Relaxed structures from a DFT study of these cases:
- a full inhibitor layer of 2,2,6,6-tetramethyl-3,5-heptanedione (enol) (bound by Hthd + OH* → C11H19O2* + H2O) on amorphous SiO2 with 4.1 OH per nm²
- an inhibitor layer of 2,2,6,6-tetramethyl-3,5-heptanedione (enol) (bound by Hthd + OH* → C11H19O2* + H2O) on amorphous SiO2 with 4.1 OH per nm²

They can include metastable forms and reference structures, such as a clean host or a free molecule. Learned potentials proposed many of the starting structures, and made any amorphous part.

A slab (C11H30O61Si29), relaxed in r2SCAN+rVV10 with the first 34 atoms held:
131
Lattice="12.0481 0 0 -0.1842 12.0409 0 0 0 30" pbc="T T F"
H 6.495 8.504 6
H 1.397 2.37 6.221
H 5.891 4.253 6.189
H 11.44 11.547 6.235
O 0.269 11.591 6.618
O 0.771 2.226 6.933
O 8.161 3.645 7.092
H 10.633 4.226 7.212
Si 6.606 3.958 7.436
Si 6.571 8.685 7.449
Si 0.771 0.764 7.654
O 7.192 10.182 7.744
H 2.94 4.14 7.884
Si 9.444 3.98 8.027
O 5.941 2.668 8.148
O 7.549 7.546 8.092
O 5.076 8.57 8.086
O 2.237 0.405 8.21
O 6.488 5.182 8.481
O 9.145 0.083 8.704
O 11.695 0.874 8.784
O 9.067 5.368 8.81
O 3.884 10.753 8.875
O 9.703 2.679 8.951
Si 7.654 6.183 8.968
Si 7.948 10.878 9.001
Si 3.326 0.06 9.346
Si 10.2 1.178 9.301
Si 4.285 9.267 9.312
O 8.806 9.659 9.647
O 2.968 8.441 9.835
O 6.863 11.426 10.101
O 5.329 9.28 10.562
O 2.308 11.819 10.685
Si 2.997 4.289 9.334
O 3.022 5.887 9.453
O 4.475 1.157 9.661
Si 5.362 2.513 9.665
O 4.36 3.728 9.993
O 1.772 3.618 10.17
O 7.324 6.423 10.538
Si 2.863 7.016 10.563
O 6.536 2.636 10.786
O 10.317 1.056 10.899
Si 9.208 9.487 11.215
O 1.418 6.781 11.269
O 10.695 10.006 11.503
O 11.722 3.186 11.631
O 4.14 7.028 11.575
Si 1.284 3.294 11.685
O 9.011 7.97 11.711
Si 7.102 11.483 11.713
O 9.048 3.15 11.792
Si 4.965 8.403 11.909
Si 10.425 2.272 11.976
Si 7.593 2.453 12.008
Si 7.664 7.099 11.958
Si 2.02 0.289 12.135
O 7.897 0.87 12.092
O 8.197 10.378 12.095
O 2.001 1.923 12.217
O 0.34 11.815 12.352
O 6.413 8.008 12.488
O 1.662 4.566 12.666
Si 1.175 6.124 12.73
O 5.862 11.27 12.74
Si 11.44 10.604 12.806
O 3.964 9.243 12.857
O 7.945 6.075 13.176
O 11.697 6.169 13.307
O 0.274 9.344 13.334
O 2.759 11.617 13.27
O 10.621 1.69 13.438
O 7.065 2.849 13.486
O 1.957 7.168 13.713
O 10.436 11.227 13.914
Si 3.378 10.275 13.954
Si 1.179 8.466 14.349
Si 5.954 11.326 14.388
Si 10.234 0.621 14.658
Si 8.221 6.519 14.724
Si 11.186 6.622 14.794
O 9.7 7.221 14.762
O 6.195 0.799 14.903
O 8.725 1.191 14.91
H 2.472 1.428 14.913
Si 7.306 1.979 14.861
O 2.3 9.489 14.897
O 7.154 10.378 14.934
O 4.569 10.707 14.938
H 1.294 2.736 15.026
H 7.074 8.438 15.081
O 7.112 7.5 15.333
H 7.95 10.764 15.33
O 0.136 7.774 15.398
O 11.477 1.288 15.629
C 2.047 2.176 15.582
H 11.705 4.566 15.569
O 8.294 5.198 15.677
O 11.124 5.306 15.769
H 2.85 2.856 15.871
H 9.203 4.96 15.916
H 7.368 3.823 16.064
O 7.067 2.898 16.151
O 9.626 11.498 16.172
C 0.237 0.698 16.475
H 9.024 8.755 16.631
C 1.458 1.519 16.835
H 2.654 11.871 16.895
C 10.466 11.046 17.011
C 11.786 11.542 17.07
H 0.173 3.214 17.36
H 7.912 9.921 17.357
C 2.54 0.678 17.515
C 8.773 9.283 17.55
H 3.424 1.298 17.672
H 11.488 8.561 17.671
C 0.964 2.609 17.807
H 0.44 11.099 17.754
H 1.798 3.265 18.064
C 9.969 10.077 18.069
H 8.476 8.542 18.294
H 2.221 0.306 18.49
C 11.069 9.108 18.517
H 0.574 2.168 18.726
H 11.88 9.612 19.044
H 8.755 11.658 18.962
H 10.635 8.385 19.21
C 9.529 10.95 19.262
H 10.37 11.506 19.68
H 9.121 10.303 20.042
